Relaxed surfaces of Ti3O6B8N8 (P-3)

Miller indices refer to the conventional cell with roughly a = 5.0 Å, c = 23.5 Å. A slab's termination, or an adsorbate's site, needn't be the most stable one. Unless it was free, the lattice is the bulk crystal's, which may come from another functional.

A (0001) slab (16 B, 16 N, 12 O and 6 Ti atoms), relaxed in r2SCAN:
50
Lattice="5.0241 0 0 -2.512 4.351 0 0 0 34.5481" pbc="T T F"
B 1.256 0.725 7.359
B 3.768 0.725 7.359
N 0 1.45 7.357
N 2.512 1.45 7.357
B 0 2.901 7.359
B 2.512 2.901 7.359
N -1.256 3.626 7.357
N 1.256 3.626 7.357
N 1.256 0.724 10.795
N 3.769 0.726 10.795
B 0 1.449 10.8
B 2.512 1.45 10.799
N 0 2.901 10.815
N 2.511 2.901 10.795
B -1.257 3.626 10.8
B 1.257 3.627 10.8
O 0.726 1.4 13.971
O -1.662 3.022 13.971
O 0.937 4.279 13.971
Ti 0 2.901 14.618
Ti 0 0 14.822
O -0.795 1.591 16.189
O 1.532 2.867 16.189
O -0.737 4.244 16.189
Ti 2.512 1.45 16.904
Ti 0 2.901 17.644
O 3.249 0.107 18.359
O 0.98 1.484 18.359
O 3.307 2.76 18.359
Ti 0 0 19.726
Ti 2.512 1.45 19.93
O 1.575 0.072 20.578
O 4.174 1.329 20.578
O 1.786 2.951 20.578
B 1.255 0.724 23.748
B 3.769 0.725 23.748
N 2.512 1.45 23.733
B 0 2.901 23.749
B 2.512 2.902 23.748
N 0.001 1.45 23.753
N -1.257 3.625 23.753
N 1.256 3.627 23.753
N 1.256 0.725 27.191
N 3.768 0.725 27.191
B 0 1.45 27.189
B 2.512 1.45 27.189
N 0 2.901 27.192
N 2.512 2.901 27.191
B -1.256 3.626 27.189
B 1.256 3.626 27.189

A (0001) slab (16 B, 16 N, 12 O and 6 Ti atoms), relaxed in r2SCAN:
50
Lattice="5.0241 0 0 -2.512 4.351 0 0 0 37.2503" pbc="T T F"
O 3.333 0.033 8.283
O 0.874 1.448 8.283
O 3.329 2.871 8.283
Ti 0 0 9.142
Ti 0 2.901 9.116
Ti 2.512 1.45 9.556
O -0.797 1.452 10.257
O 1.653 2.935 10.257
O -0.856 4.315 10.257
B 1.255 0.724 13.468
B 3.769 0.725 13.468
N 0.001 1.45 13.474
N 2.512 1.45 13.453
B 0 2.901 13.472
B 2.512 2.902 13.468
N -1.256 3.625 13.474
N 1.256 3.626 13.474
N 1.256 0.725 16.91
N 3.768 0.725 16.91
B 0 1.45 16.91
B 2.512 1.45 16.911
N 0 2.901 16.911
N 2.512 2.901 16.91
B -1.256 3.626 16.91
B 1.256 3.626 16.91
B 1.256 0.725 20.34
B 3.768 0.725 20.34
N 0 1.45 20.34
N 2.512 1.45 20.339
B 0 2.901 20.34
B 2.512 2.901 20.34
N -1.256 3.626 20.34
N 1.256 3.626 20.34
N 1.256 0.725 23.777
N 3.768 0.726 23.777
B 0.001 1.449 23.783
B 2.512 1.45 23.778
N 0 2.901 23.798
N 2.511 2.901 23.777
B -1.257 3.626 23.783
B 1.257 3.627 23.783
O 3.368 0.036 26.993
O 0.859 1.416 26.993
O 3.309 2.899 26.993
Ti 0 2.901 27.694
Ti 0 0 28.108
Ti 2.512 1.45 28.135
O -0.817 1.48 28.967
O 1.638 2.903 28.967
O -0.821 4.318 28.967
